Relaxed structures from a DFT study of a free-standing (001) film of 6 cation layers cut from tetragonal (P42/nmc) HfO2; indexed on a 3.6 × 3.6 × 5.2 Å cell, with 1 × (O added as a peroxide) on each face per 25 Å² cell

They can include metastable forms, forms that only their symmetry keeps from distorting, and reference structures, such as a clean host or a free molecule. Many lattices were held, and may come from another functional. Learned potentials proposed many of the starting structures, and made any amorphous part.

A film (12 Hf and 26 O atoms), relaxed in r2SCAN+rVV10:
38
Lattice="5.0421 0 0 0 5.0421 0 0 0 29" pbc="T T F"
O 0.838 0.654 6.989
O 1.904 1.719 6.99
O 3.851 3.748 7.13
Hf 0.096 2.46 7.954
Hf 2.605 4.993 8.112
O 3.878 1.31 9.009
O 1.245 3.721 9.009
O 1.363 1.193 9.606
O 3.691 3.906 9.692
Hf 0.018 0.037 10.631
Hf 2.519 2.539 10.634
O 3.804 1.294 11.644
O 1.253 3.789 11.643
O 1.272 1.278 12.192
O 3.785 3.8 12.228
Hf 2.526 0.015 13.225
Hf 0.003 2.536 13.226
O 3.782 1.274 14.248
O 1.268 3.8 14.244
O 1.259 1.281 14.787
O 3.79 3.793 14.801
Hf 0.001 0.02 15.814
Hf 2.519 2.54 15.814
O 3.78 1.279 16.837
O 1.261 3.801 16.826
O 1.259 1.28 17.389
O 3.78 3.8 17.395
Hf 2.522 0.022 18.405
Hf 5.033 2.532 18.406
O 3.778 1.276 19.416
O 1.252 3.803 19.393
O 1.256 1.28 20.009
O 3.775 3.797 20.011
Hf 0.005 0.006 20.981
Hf 2.507 2.547 20.986
O 1.255 3.798 21.929
O 3.245 0.744 22.009
O 4.309 1.807 22.011

A film (12 Hf and 26 O atoms), relaxed in r2SCAN+rVV10:
38
Lattice="5.0421 0 0 0 5.0421 0 0 0 29" pbc="T T F"
O 3.192 3.306 6.988
O 4.257 4.37 6.988
O 1.234 1.287 7.108
Hf 4.998 2.564 7.964
Hf 2.478 0.042 8.088
O 3.819 1.308 9.002
O 1.212 3.743 9
O 3.724 3.838 9.597
O 1.354 1.166 9.66
Hf 2.535 2.521 10.617
Hf 5.041 5.027 10.617
O 3.795 1.263 11.631
O 1.253 3.763 11.628
O 1.263 1.253 12.208
O 3.782 3.778 12.18
Hf 0.004 2.516 13.211
Hf 2.526 5.039 13.209
O 3.775 1.261 14.235
O 1.267 3.78 14.226
O 1.253 1.264 14.785
O 3.787 3.781 14.773
Hf 5.038 0.002 15.8
Hf 2.518 2.525 15.798
O 3.781 1.264 16.827
O 1.262 3.791 16.805
O 1.266 1.276 17.382
O 3.773 3.78 17.377
Hf 2.519 0.008 18.391
Hf 5.026 2.516 18.393
O 3.822 1.213 19.408
O 1.185 3.851 19.361
O 1.292 1.288 20.005
O 3.747 3.742 20.002
Hf 0.029 5.005 20.93
Hf 2.544 2.491 21.025
O 1.274 3.76 21.907
O 3.285 0.684 22.011
O 4.349 1.748 22.012

A film (12 Hf and 26 O atoms), relaxed in r2SCAN+rVV10:
38
Lattice="5.0421 0 0 0 5.0421 0 0 0 29.3" pbc="T T F"
O 3.039 3.237 7.041
O 4.102 4.305 6.983
O 1.197 1.253 7.297
Hf 4.889 2.566 7.984
Hf 2.43 5.014 8.225
O 3.95 1.13 8.951
O 1.097 3.646 9.158
O 3.632 3.725 9.608
O 1.563 0.979 9.964
Hf 4.917 4.987 10.586
Hf 2.43 2.581 10.851
O 4.159 1.596 11.482
O 1.163 3.947 11.858
O 3.688 3.972 12.182
O 1.658 1.586 12.604
Hf 4.941 2.615 13.186
Hf 2.424 4.98 13.498
O 4.192 0.949 14.07
O 1.173 3.619 14.513
O 3.694 3.618 14.787
O 1.671 0.949 15.23
Hf 4.945 4.98 15.802
Hf 2.421 2.615 16.114
O 4.18 1.586 16.696
O 1.167 3.972 17.118
O 3.684 3.947 17.441
O 1.638 1.596 17.819
Hf 4.951 2.582 18.449
Hf 2.397 4.988 18.714
O 4.085 0.979 19.336
O 1.112 3.725 19.692
O 3.619 3.646 20.141
O 1.431 1.13 20.349
Hf 4.952 5.015 21.075
Hf 2.369 2.567 21.316
O 3.719 1.253 22.002
O 0.52 3.237 22.259
O 1.583 4.305 22.317
